Relaxed structures from a DFT study of interstitial H in amorphous In-Ga-Zn oxide (In:Ga:Zn = 2:3:1)

They can include metastable forms and reference structures, such as a clean host or a free molecule. Learned potentials proposed many of the starting structures, and made any amorphous part.

A periodic cell (Ga36HIn24O102Zn12, charge +1), relaxed in r2SCAN:
175
Lattice="12.9451 0 0 0 12.9451 0 0 0 12.9451" pbc="T T T"
O 11.796 5.179 0.09
In 0.07 3.369 0.245
In 2.871 5.721 0.25
O 10.283 9.212 0.265
O 0.297 1.252 0.385
O 5.684 0.123 0.497
Ga 12.73 6.788 0.451
O 0.726 11.55 0.549
In 7.766 0.25 0.642
O 7.08 3.427 0.653
O 9.33 1.763 0.973
Zn 5.277 3.376 1.003
O 6.432 6.444 0.99
O 1.687 4.167 1.161
O 1.424 6.911 1.405
O 0.003 9.238 1.385
In 1.894 0.605 1.539
O 6.871 9.302 1.468
O 3.952 2.186 1.685
O 4.189 4.869 1.694
In 8.078 7.604 1.719
In 11.188 1.121 1.753
O 3.117 9.441 1.837
O 8.898 5.31 1.914
O 11.627 7.066 1.939
Ga 11.01 8.898 1.931
O 8.461 11.779 1.997
Ga 8.1 2.763 2.081
O 11.853 3.094 2.06
Ga 12.859 11.157 2.224
In 10.919 5.079 2.325
Ga 1.485 8.666 2.431
In 5.187 0.602 2.523
O 7.128 1.283 2.502
Ga 2.883 3.555 2.461
O 11.12 10.695 2.499
Ga 7.171 10.637 2.675
O 12.817 0.026 2.773
Zn 5.515 5.934 2.775
O 3.18 12.546 2.832
O 9.514 8.428 2.935
Ga 3.794 10.755 2.98
O 5.524 11.401 3.058
O 1.817 2.087 3.212
Zn 0.982 5.898 3.176
O 1.055 10.327 3.408
O 6.475 4.238 3.513
O 9.01 3.374 3.598
O 10.459 0.783 3.742
Zn 0.124 3.059 3.658
Ga 8.22 5.136 3.741
O 7.296 6.778 3.712
In 9.741 11.727 3.699
O 2.333 4.681 3.878
O 12.382 4.911 3.896
O 1.221 7.663 3.968
O 8.21 10.429 4.218
O 4.895 1.658 4.445
O 4.619 6.579 4.425
O 9.847 5.951 4.533
Ga 12.364 0.203 4.628
Ga 9.725 7.829 4.635
O 3.349 10.242 4.725
In 2.806 0.938 4.772
Ga 5.665 3.337 4.859
In 9.277 1.933 5.116
O 11.301 8.743 5.103
Ga 1.61 10.834 5.083
O 12.586 1.946 5.195
Ga 3.372 5.482 5.154
O 11.281 11.784 5.234
Ga 0.141 8.241 5.286
O 1.157 12.58 5.294
O 7.943 0.369 5.429
O 5.953 9.207 5.45
In 6.245 7.158 5.608
In 11.333 5.016 5.782
O 4.375 4.124 5.908
Ga 7.58 10.008 5.863
Ga 4.715 10.612 5.948
O 8.488 8.125 6.025
O 4.021 12.555 5.981
In 5.924 0.705 6.184
O 6.84 2.799 6.211
O 10.126 3.397 6.308
O 0.769 9.707 6.308
O 12.706 6.786 6.392
O 6.369 11.473 6.416
O 2.36 2.004 6.623
O 2.489 6.257 6.593
In 11.393 10.345 6.636
Ga 0.551 2.402 6.74
O 7.463 5.567 6.688
O 0.1 4.191 6.824
H 12.115 7.208 7.043
O 8.966 10.777 6.99
Ga 8.421 12.584 7.083
O 9.85 0.781 7.311
Ga 8.692 6.775 7.39
O 10.381 6.051 7.531
Zn 3.704 3.325 7.628
Ga 6.828 4.052 7.604
Ga 1.133 5.495 7.617
Zn 3.15 0.373 7.662
O 5.522 7.345 7.69
O 4.276 10.234 7.734
O 4.826 1.5 7.872
Zn 3.716 6.979 7.86
O 12.865 1.54 8.216
In 9.973 2.737 8.236
O 10.974 9.045 8.155
O 7.148 0.02 8.404
Zn 5.762 11.351 8.359
In 2.339 9.902 8.46
O 11.936 11.496 8.481
O 2.184 11.959 8.539
O 5.268 4.37 8.581
O 2.322 4.451 8.698
Zn 0.489 12.679 8.761
O 8.055 3.32 8.857
O 8.219 7.718 8.865
In 9.048 9.66 8.91
Zn 10.576 12.799 8.906
O 0.198 6.351 8.991
Ga 11.36 5.942 9.081
O 2.963 8.014 9.254
In 6.245 8.262 9.356
O 7.002 10.247 9.354
O 11.264 4.09 9.48
O 0.607 9.329 9.467
Ga 11.857 9.941 9.636
Ga 5 1.383 9.712
O 3.21 1.731 9.847
O 10.492 1.489 9.898
O 9.487 11.583 9.961
In 12.434 2.353 10.076
Ga 5.274 4.419 10.42
In 7.53 12.275 10.363
Ga 2.184 4.439 10.515
In 1.259 7.621 10.469
O 5.334 12.664 10.499
Ga 7.804 2.756 10.631
O 10.275 9.217 10.618
O 0.486 0.432 10.716
O 5.948 2.68 10.692
O 10.619 6.292 10.721
Ga 2.111 1.292 11.183
O 1.207 3.008 11.227
O 6.348 5.629 11.276
O 8.122 1.111 11.429
Ga 10.708 4.553 11.419
O 6.274 8.469 11.398
O 12.194 10.856 11.421
O 8.937 3.952 11.508
O 3.77 4.501 11.454
O 1.475 5.844 11.549
Ga 10.336 7.822 11.847
Zn 10.017 1.5 11.909
O 11.435 2.88 11.91
O 12.434 7.954 11.985
O 1.918 9.17 11.966
In 9.995 10.921 12.052
Ga 4.544 12.392 12.208
Ga 5.711 7.031 12.339
O 7.888 11.382 12.251
Ga 12.71 12.603 12.264
O 2.917 0.314 12.506
Ga 0.278 9.74 12.535
O 4.622 10.57 12.511
Zn 6.561 9.981 12.609
O 8.897 7.032 12.73
O 3.98 7.452 12.734
In 7.905 5.192 12.843
O 10.901 12.812 12.779
Ga 3.461 9.226 12.923

A periodic cell (Ga36HIn24O102Zn12, charge +1), relaxed in HSE06:
175
Lattice="12.9451 0 0 0 12.9451 0 0 0 12.9451" pbc="T T T"
O 11.806 5.174 0.087
In 0.066 3.362 0.248
In 2.865 5.718 0.237
O 10.304 9.221 0.237
O 0.301 1.253 0.398
Ga 12.732 6.787 0.435
O 5.688 0.09 0.517
O 0.722 11.551 0.539
In 7.763 0.229 0.644
O 7.102 3.45 0.679
O 9.332 1.729 0.971
O 6.437 6.446 0.992
Zn 5.306 3.414 1.065
O 1.687 4.161 1.15
O 1.422 6.907 1.382
O 0.005 9.234 1.357
In 1.881 0.597 1.548
O 6.876 9.312 1.461
O 3.986 2.212 1.729
O 4.176 4.896 1.695
In 8.057 7.608 1.715
In 11.183 1.118 1.755
O 3.129 9.434 1.823
O 8.915 5.303 1.916
O 11.628 7.065 1.916
Ga 10.999 8.883 1.909
O 11.838 3.088 2.049
O 8.457 11.776 2.004
Ga 8.118 2.736 2.071
Ga 12.855 11.146 2.199
In 10.928 5.087 2.301
Ga 1.487 8.666 2.398
In 5.185 0.602 2.529
O 7.119 1.275 2.479
Ga 2.88 3.565 2.458
O 11.133 10.66 2.513
Ga 7.157 10.644 2.671
O 12.79 0.012 2.763
Zn 5.503 5.946 2.799
O 3.178 12.553 2.822
O 9.504 8.405 2.911
Ga 3.775 10.756 2.978
O 5.507 11.396 3.048
O 1.816 2.084 3.205
Zn 0.983 5.896 3.168
O 1.101 10.349 3.345
O 6.45 4.248 3.537
O 8.976 3.354 3.602
O 10.439 0.764 3.73
Zn 0.11 3.049 3.651
Ga 8.211 5.125 3.724
O 7.295 6.774 3.713
In 9.75 11.699 3.681
O 2.34 4.697 3.874
O 12.365 4.907 3.876
O 1.182 7.676 3.93
O 8.2 10.435 4.21
O 4.894 1.647 4.457
O 9.824 5.934 4.544
O 4.627 6.578 4.469
Ga 12.362 0.186 4.622
Ga 9.683 7.81 4.618
O 3.34 10.25 4.728
In 2.797 0.934 4.764
Ga 5.645 3.337 4.876
Ga 1.588 10.814 5.05
In 9.287 1.922 5.105
O 11.244 8.723 5.091
O 12.589 1.925 5.187
Ga 3.368 5.483 5.172
Ga 0.077 8.223 5.235
O 11.258 11.786 5.232
O 1.154 12.563 5.269
O 7.922 0.411 5.46
O 5.941 9.215 5.485
In 6.253 7.172 5.626
In 11.323 5.005 5.77
O 4.335 4.102 5.909
Ga 7.563 10.03 5.855
O 8.459 8.113 6.014
Ga 4.694 10.623 5.959
O 4.001 12.559 5.978
In 5.904 0.717 6.193
O 6.797 2.81 6.239
O 0.656 9.716 6.204
O 10.146 3.369 6.303
O 12.695 6.767 6.351
O 6.344 11.498 6.394
O 2.347 1.977 6.615
O 2.497 6.263 6.616
In 11.442 10.339 6.611
Ga 0.546 2.393 6.734
O 7.449 5.581 6.723
O 0.103 4.184 6.799
H 12.126 7.175 7.021
O 8.923 10.783 6.991
Ga 8.411 12.593 7.084
O 9.844 0.776 7.322
Ga 8.702 6.778 7.382
O 10.386 6.046 7.526
Zn 3.149 0.354 7.644
Zn 3.703 3.313 7.645
Ga 6.828 4.057 7.624
Ga 1.136 5.476 7.61
O 5.523 7.376 7.715
O 4.274 10.272 7.756
O 4.813 1.471 7.899
Zn 3.704 7.054 7.864
O 10.973 9.089 8.14
O 12.889 1.548 8.229
In 9.973 2.725 8.232
Zn 5.811 11.336 8.345
O 7.151 0.001 8.419
O 11.963 11.507 8.474
O 5.273 4.36 8.601
O 2.3 4.428 8.699
In 2.449 9.97 8.694
O 2.23 12.001 8.667
Zn 0.502 12.686 8.791
O 8.072 3.317 8.859
O 8.257 7.731 8.857
In 9.062 9.68 8.895
Zn 10.586 12.795 8.899
O 0.191 6.356 8.959
Ga 11.36 5.927 9.074
O 2.991 8.036 9.321
In 6.3 8.245 9.37
O 7.021 10.235 9.369
O 11.264 4.082 9.477
O 0.623 9.326 9.451
Ga 11.874 9.952 9.617
Ga 5.003 1.388 9.738
O 10.512 1.492 9.889
O 3.242 1.811 9.924
O 9.491 11.586 9.961
In 12.439 2.358 10.078
Ga 5.279 4.412 10.435
In 7.539 12.281 10.371
Ga 2.194 4.422 10.515
In 1.243 7.608 10.455
O 5.347 12.682 10.532
Ga 7.819 2.761 10.633
O 10.29 9.219 10.6
O 0.495 0.45 10.736
O 5.972 2.687 10.693
O 10.634 6.286 10.719
Ga 2.118 1.306 11.206
O 1.195 3.014 11.236
O 6.351 5.619 11.295
O 8.135 1.113 11.424
Ga 10.71 4.548 11.415
O 6.276 8.45 11.399
O 12.207 10.858 11.404
O 8.938 3.964 11.513
O 3.772 4.52 11.452
O 1.486 5.845 11.526
Ga 10.33 7.825 11.829
Zn 10.03 1.485 11.902
O 11.439 2.881 11.907
O 1.926 9.188 11.941
O 12.447 7.948 11.968
In 10.008 10.919 12.025
O 7.906 11.381 12.243
Ga 4.544 12.392 12.223
Ga 5.705 7.021 12.344
Ga 12.715 12.606 12.265
O 2.922 0.325 12.528
Ga 0.28 9.734 12.513
O 4.615 10.564 12.477
Zn 6.561 9.98 12.596
O 8.906 7.034 12.739
O 3.98 7.447 12.738
O 10.911 12.799 12.776
In 7.914 5.2 12.85
Ga 3.463 9.221 12.91

A periodic cell (Ga36HIn24O102Zn12, charge +1), relaxed in r2SCAN:
175
Lattice="12.9451 0 0 0 12.9451 0 0 0 12.9451" pbc="T T T"
O 11.784 5.177 0.054
In 0.053 3.375 0.213
In 2.865 5.703 0.245
O 10.261 9.194 0.269
O 0.338 1.266 0.361
Ga 12.749 6.762 0.419
O 5.671 0.106 0.484
O 0.745 11.549 0.518
In 7.756 0.202 0.638
O 7.06 3.407 0.67
Zn 5.24 3.296 0.929
O 9.319 1.712 0.958
O 6.456 6.473 1.034
O 1.685 4.136 1.136
O 1.428 6.903 1.403
O 0.015 9.244 1.364
O 6.865 9.305 1.439
In 1.949 0.664 1.513
O 4.202 4.814 1.647
In 8.14 7.655 1.619
In 11.187 1.101 1.741
O 3.903 2.143 1.659
O 3.147 9.41 1.838
O 8.891 5.327 1.903
O 11.633 7.051 1.901
Ga 11.048 8.876 1.914
O 11.828 3.074 2.026
O 8.443 11.737 2.009
Ga 8.094 2.697 2.055
Ga 12.887 11.168 2.193
In 10.915 5.078 2.33
Ga 1.488 8.665 2.412
In 5.168 0.57 2.523
O 7.105 1.238 2.494
Ga 2.872 3.559 2.459
O 11.171 10.648 2.553
Zn 5.472 5.926 2.711
Ga 7.13 10.613 2.686
O 12.822 0.029 2.75
O 3.17 12.556 2.844
O 9.539 8.441 2.917
Ga 3.73 10.742 3.02
O 5.483 11.372 3.067
O 1.816 2.103 3.235
Zn 0.957 5.916 3.205
O 1.174 10.394 3.319
O 6.459 4.326 3.544
Zn 0.093 3.026 3.638
O 8.976 3.318 3.561
O 10.457 0.734 3.727
Ga 8.217 5.086 3.72
In 9.722 11.673 3.691
O 2.376 4.743 3.84
O 12.39 4.867 3.864
O 7.504 6.873 3.853
O 1.118 7.71 3.944
O 8.175 10.379 4.228
O 4.881 1.68 4.431
O 4.678 6.593 4.364
O 9.848 5.858 4.49
Ga 9.256 7.646 4.521
Ga 12.354 0.17 4.604
In 2.787 0.912 4.778
O 3.324 10.233 4.787
Ga 5.65 3.365 4.858
In 9.327 1.919 5.105
Ga 3.393 5.544 5.135
Ga 1.556 10.784 5.071
O 12.573 1.907 5.183
O 11.277 11.727 5.198
O 1.134 12.543 5.304
O 7.951 0.383 5.418
Ga 0.15 8.063 5.431
O 11.11 8.456 5.392
O 5.921 9.219 5.52
In 6.181 7.164 5.696
In 11.371 5.055 5.797
O 4.372 4.168 5.907
Ga 7.556 10.026 5.902
Ga 4.696 10.623 6.005
O 4.017 12.557 5.999
O 8.4 8.132 6.119
In 5.927 0.725 6.154
O 6.822 2.812 6.2
H 10.957 7.999 6.246
O 0.6 9.689 6.215
O 10.134 3.42 6.276
O 12.778 6.567 6.334
O 6.361 11.508 6.427
O 2.365 1.987 6.633
O 2.542 6.329 6.56
Ga 0.541 2.353 6.734
O 7.42 5.571 6.728
In 11.44 10.406 6.686
O 0.094 4.107 6.916
O 8.953 10.8 7.002
Ga 8.432 12.61 7.075
O 9.881 0.794 7.275
Ga 1.064 5.597 7.469
O 10.314 6.084 7.529
Ga 8.618 6.77 7.482
Zn 3.685 3.341 7.61
Ga 6.804 4.044 7.61
Zn 3.164 0.38 7.686
O 5.424 7.284 7.74
O 4.371 10.236 7.833
O 4.847 1.515 7.855
Zn 3.693 6.609 8.109
O 12.885 1.468 8.21
In 9.961 2.772 8.204
O 10.953 9.086 8.163
O 7.19 0.072 8.413
Zn 5.794 11.457 8.389
O 11.968 11.512 8.504
O 5.255 4.375 8.603
O 2.263 11.935 8.613
O 2.458 4.696 8.664
In 2.513 9.884 8.694
Zn 0.553 12.642 8.79
O 8.04 3.318 8.851
O 8.133 7.762 8.914
In 9.03 9.671 8.926
Zn 10.598 12.821 8.89
Ga 11.388 5.997 9.007
O 0.237 6.318 9.016
In 6.129 8.358 9.315
O 11.251 4.118 9.44
O 3.051 7.949 9.377
O 0.642 9.319 9.433
O 7 10.297 9.383
Ga 11.882 9.936 9.637
Ga 5.008 1.405 9.695
O 3.21 1.755 9.798
O 10.466 1.513 9.867
In 12.418 2.368 10.021
O 9.516 11.599 9.961
Ga 5.262 4.412 10.445
In 7.564 12.297 10.363
Ga 2.162 4.502 10.467
In 1.242 7.602 10.466
O 5.344 12.679 10.471
Ga 7.81 2.758 10.624
O 10.287 9.223 10.618
O 0.492 0.449 10.705
O 5.949 2.679 10.707
O 10.64 6.312 10.671
Ga 2.11 1.334 11.146
O 1.195 3.045 11.142
O 8.125 1.119 11.435
O 3.738 4.494 11.443
Ga 10.709 4.567 11.357
O 6.333 5.584 11.352
O 6.243 8.463 11.382
O 12.216 10.853 11.403
O 8.94 3.954 11.503
O 1.449 5.847 11.581
Ga 10.351 7.811 11.82
Zn 10.026 1.5 11.894
O 11.435 2.881 11.868
O 1.945 9.184 11.942
O 12.444 7.964 11.977
In 10.019 10.912 12.04
O 7.905 11.375 12.244
Ga 4.54 12.393 12.175
Ga 12.738 12.617 12.251
Ga 5.72 7.03 12.354
O 2.928 0.342 12.457
Ga 0.309 9.749 12.52
O 4.614 10.569 12.461
Zn 6.552 9.984 12.571
O 8.893 7.012 12.672
O 3.992 7.435 12.773
O 10.927 12.808 12.771
In 7.906 5.165 12.863
Ga 3.479 9.213 12.924

A periodic cell (Ga36HIn24O102Zn12, charge +1), relaxed in HSE06:
175
Lattice="12.9451 0 0 0 12.9451 0 0 0 12.9451" pbc="T T T"
O 11.804 5.167 0.057
In 0.052 3.356 0.22
In 2.85 5.7 0.225
O 10.268 9.205 0.25
O 0.374 1.261 0.369
Ga 12.749 6.765 0.409
O 5.671 0.076 0.501
O 0.727 11.531 0.504
In 7.749 0.195 0.639
O 7.061 3.429 0.691
Zn 5.238 3.312 0.932
O 9.307 1.694 0.961
O 1.683 4.134 1.127
O 6.469 6.47 1.055
O 0.011 9.232 1.346
O 1.424 6.898 1.387
In 1.99 0.702 1.506
O 6.882 9.307 1.451
O 4.192 4.827 1.635
In 8.137 7.657 1.629
O 3.905 2.151 1.668
In 11.158 1.095 1.759
O 3.14 9.411 1.822
O 8.914 5.289 1.906
O 11.627 7.048 1.88
Ga 11.045 8.869 1.893
O 11.817 3.055 2.017
O 8.437 11.746 2.015
Ga 8.092 2.689 2.054
Ga 12.885 11.171 2.177
In 10.933 5.077 2.299
Ga 1.481 8.662 2.391
In 5.167 0.569 2.529
O 7.088 1.239 2.468
Ga 2.869 3.576 2.453
O 11.179 10.629 2.55
O 12.782 0.023 2.741
Zn 5.469 5.912 2.732
Ga 7.126 10.624 2.688
O 3.17 12.563 2.827
O 9.548 8.425 2.912
Ga 3.723 10.747 2.996
O 5.474 11.37 3.052
O 1.823 2.112 3.233
Zn 0.961 5.918 3.207
O 1.18 10.396 3.286
Zn 0.079 3.01 3.634
O 8.944 3.291 3.577
O 6.456 4.331 3.572
O 10.429 0.715 3.734
Ga 8.228 5.07 3.713
In 9.738 11.649 3.672
O 2.397 4.767 3.833
O 12.382 4.86 3.836
O 7.525 6.861 3.844
O 1.101 7.72 3.924
O 8.177 10.394 4.222
O 4.885 1.674 4.43
O 4.705 6.581 4.412
O 9.847 5.84 4.502
Ga 9.274 7.628 4.518
Ga 12.353 0.153 4.596
In 2.778 0.916 4.769
O 3.322 10.238 4.76
Ga 5.643 3.358 4.874
Ga 1.554 10.771 5.036
In 9.323 1.909 5.112
O 12.575 1.883 5.176
Ga 3.409 5.529 5.152
O 11.27 11.718 5.195
O 1.133 12.525 5.273
Ga 0.137 8.044 5.42
O 11.11 8.432 5.399
O 7.919 0.42 5.455
O 5.92 9.227 5.513
In 6.23 7.183 5.689
In 11.379 5.044 5.787
O 4.341 4.131 5.907
Ga 7.542 10.048 5.888
Ga 4.68 10.634 5.985
O 4.002 12.566 5.972
O 8.398 8.117 6.105
In 5.902 0.734 6.168
O 6.79 2.819 6.229
O 0.585 9.684 6.17
O 10.151 3.396 6.278
O 12.809 6.537 6.309
H 10.957 8.001 6.262
O 6.336 11.518 6.41
O 2.345 1.957 6.615
O 2.555 6.313 6.583
Ga 0.534 2.344 6.731
In 11.487 10.416 6.68
O 7.414 5.583 6.762
O 0.087 4.097 6.872
O 8.912 10.804 7.005
Ga 8.409 12.615 7.084
O 9.859 0.788 7.292
Ga 1.071 5.556 7.486
O 10.338 6.082 7.522
Ga 8.647 6.764 7.469
Zn 3.665 3.349 7.638
Ga 6.802 4.045 7.631
Zn 3.16 0.365 7.659
O 5.498 7.37 7.757
O 4.3 10.289 7.794
O 4.829 1.485 7.879
Zn 3.695 6.938 7.969
O 10.956 9.127 8.146
O 12.88 1.492 8.223
In 9.966 2.765 8.205
O 7.172 0.033 8.429
Zn 5.809 11.392 8.371
O 11.973 11.525 8.498
O 5.261 4.363 8.617
O 2.338 4.552 8.651
O 2.264 11.993 8.691
In 2.511 9.967 8.781
Zn 0.536 12.671 8.818
O 8.057 3.314 8.853
O 8.222 7.752 8.922
In 9.047 9.693 8.908
Zn 10.591 12.825 8.893
Ga 11.391 5.984 9.012
O 0.23 6.338 8.996
O 11.253 4.114 9.447
O 3.029 8.028 9.385
In 6.256 8.291 9.39
O 0.635 9.337 9.434
O 7.012 10.263 9.391
Ga 11.88 9.954 9.636
Ga 5.004 1.398 9.716
O 10.483 1.523 9.865
O 3.233 1.802 9.868
In 12.423 2.379 10.032
O 9.51 11.6 9.964
In 1.226 7.606 10.445
In 7.558 12.294 10.37
Ga 5.261 4.407 10.45
Ga 2.159 4.474 10.459
O 5.352 12.682 10.499
Ga 7.817 2.759 10.624
O 10.291 9.226 10.604
O 0.487 0.463 10.726
O 5.963 2.682 10.705
O 10.649 6.305 10.679
Ga 2.107 1.335 11.169
O 1.182 3.04 11.17
O 8.133 1.117 11.427
O 3.733 4.505 11.432
Ga 10.709 4.562 11.362
O 6.325 5.58 11.371
O 6.276 8.434 11.427
O 12.205 10.86 11.397
O 8.937 3.962 11.509
O 1.468 5.857 11.545
Ga 10.349 7.815 11.81
Zn 10.03 1.493 11.894
O 11.433 2.883 11.874
O 1.939 9.189 11.927
O 12.444 7.961 11.967
In 10.023 10.916 12.026
O 7.917 11.378 12.241
Ga 4.542 12.383 12.184
Ga 12.739 12.626 12.266
Ga 5.713 7.012 12.388
O 4.611 10.554 12.446
O 2.933 0.332 12.467
Ga 0.302 9.751 12.508
Zn 6.556 9.988 12.589
O 8.913 7.005 12.7
O 3.989 7.43 12.779
O 10.933 12.809 12.782
In 7.914 5.168 12.872
Ga 3.469 9.207 12.911

A periodic cell (Ga36HIn24O102Zn12, charge +1), relaxed in r2SCAN:
175
Lattice="12.9451 0 0 0 12.9451 0 0 0 12.9451" pbc="T T T"
Ga 3.494 9.244 0.014
O 11.794 5.179 0.075
In 0.059 3.361 0.227
In 2.865 5.708 0.252
O 10.333 9.239 0.28
O 0.344 1.253 0.357
O 5.687 0.15 0.481
Ga 12.725 6.784 0.469
O 0.706 11.537 0.548
In 7.768 0.257 0.639
O 7.078 3.434 0.636
O 9.33 1.763 0.964
Zn 5.277 3.346 0.995
O 6.416 6.478 0.955
O 1.717 4.113 1.096
O 1.423 6.889 1.415
O 0.014 9.226 1.425
O 6.887 9.319 1.438
In 1.937 0.645 1.53
O 3.94 2.168 1.683
O 4.195 4.848 1.676
In 8.067 7.612 1.739
In 11.179 1.102 1.756
O 8.882 5.308 1.904
O 11.612 7.048 1.945
O 3.144 9.417 1.863
O 11.85 3.07 2.035
Ga 11.023 8.894 1.958
O 8.472 11.786 1.991
Ga 8.096 2.776 2.07
Ga 12.879 11.163 2.244
In 10.898 5.055 2.338
In 5.193 0.591 2.524
O 7.125 1.293 2.493
Ga 2.874 3.557 2.453
Ga 1.497 8.661 2.464
O 11.143 10.693 2.528
Zn 5.526 5.932 2.731
Ga 7.171 10.647 2.657
O 12.826 0.033 2.772
O 3.183 12.549 2.837
O 9.518 8.438 2.951
Ga 3.781 10.753 3.011
O 5.519 11.398 3.048
O 1.822 2.087 3.225
Zn 0.931 5.923 3.234
O 1.128 10.363 3.391
O 6.479 4.228 3.494
O 9.019 3.376 3.583
O 10.464 0.76 3.743
Zn 0.109 3.027 3.653
Ga 8.213 5.14 3.743
O 7.279 6.778 3.699
In 9.742 11.713 3.707
O 2.315 4.694 3.848
O 12.363 4.861 3.881
O 1.2 7.684 3.99
O 8.191 10.445 4.213
O 4.605 6.599 4.34
O 4.89 1.649 4.443
O 9.842 5.944 4.513
Ga 12.378 0.159 4.635
Ga 9.746 7.816 4.646
In 2.803 0.903 4.772
Ga 5.66 3.333 4.838
O 3.365 10.233 4.762
In 9.308 1.933 5.103
Ga 3.375 5.512 5.096
O 11.327 8.699 5.14
Ga 1.603 10.771 5.112
O 12.593 1.902 5.19
O 11.29 11.746 5.247
O 1.165 12.533 5.314
O 7.948 0.386 5.419
Ga 0.135 8.093 5.42
O 5.959 9.209 5.473
In 6.168 7.158 5.597
In 11.345 5.065 5.804
O 4.367 4.143 5.869
Ga 7.596 9.997 5.866
O 8.485 8.145 6.002
Ga 4.736 10.604 5.98
O 4.039 12.541 5.995
In 5.935 0.711 6.178
O 6.814 2.81 6.213
O 10.135 3.416 6.285
O 12.786 6.568 6.323
O 0.822 9.625 6.36
O 6.391 11.478 6.431
O 2.553 6.282 6.546
O 2.362 1.987 6.634
O 7.401 5.586 6.647
In 11.365 10.291 6.648
Ga 0.538 2.337 6.746
O 0.051 4.089 6.938
O 8.981 10.779 6.995
Ga 8.43 12.59 7.068
O 9.858 0.799 7.287
Ga 1.073 5.548 7.387
Ga 8.6 6.812 7.376
O 10.241 6.014 7.529
Zn 3.686 3.314 7.57
Ga 6.792 4.079 7.585
Zn 3.15 0.336 7.666
O 5.434 7.289 7.679
O 4.339 10.206 7.783
O 4.816 1.5 7.86
Zn 3.726 6.583 8.066
O 12.878 1.458 8.22
In 9.948 2.774 8.209
O 10.953 9.027 8.207
O 7.169 0.069 8.393
In 2.351 9.803 8.364
Zn 5.76 11.435 8.377
H 12.942 7.457 8.503
O 11.945 11.469 8.482
O 2.202 11.875 8.507
O 5.21 4.402 8.561
O 2.341 4.706 8.663
O 8.034 3.374 8.845
O 8.106 7.784 8.823
Zn 0.524 12.616 8.783
O 0.091 6.564 8.9
In 9.025 9.673 8.941
Zn 10.606 12.817 8.871
Ga 11.218 5.99 9.04
O 3.004 7.949 9.26
In 6.103 8.383 9.256
O 0.594 9.206 9.396
O 6.992 10.312 9.37
O 11.296 4.152 9.478
Ga 4.99 1.404 9.699
Ga 11.869 9.933 9.653
O 3.197 1.763 9.824
O 10.473 1.526 9.856
In 12.425 2.356 10.032
O 9.509 11.614 9.955
Ga 5.263 4.429 10.412
In 7.554 12.314 10.352
Ga 2.169 4.478 10.473
O 5.336 12.685 10.479
Ga 7.807 2.793 10.621
In 1.413 7.707 10.618
O 10.255 9.234 10.645
O 0.496 0.433 10.705
O 5.947 2.7 10.665
O 10.614 6.33 10.73
Ga 2.105 1.32 11.173
O 1.193 3.037 11.159
O 6.344 5.618 11.275
O 6.214 8.491 11.329
O 8.127 1.147 11.418
O 3.748 4.526 11.421
Ga 10.728 4.574 11.411
O 12.222 10.849 11.398
O 8.948 3.984 11.497
O 1.445 5.856 11.532
Zn 10.02 1.516 11.897
O 11.441 2.879 11.878
Ga 10.335 7.846 11.874
O 12.47 7.972 12.009
O 1.938 9.264 12.005
In 10.003 10.938 12.051
O 7.897 11.4 12.238
Ga 4.554 12.403 12.194
Ga 5.697 7.048 12.289
Ga 12.732 12.611 12.256
O 2.927 0.329 12.48
O 4.641 10.587 12.521
Ga 0.262 9.758 12.582
Zn 6.579 9.973 12.562
O 8.891 7.064 12.745
O 3.947 7.455 12.683
In 7.899 5.214 12.837
O 10.92 12.825 12.763
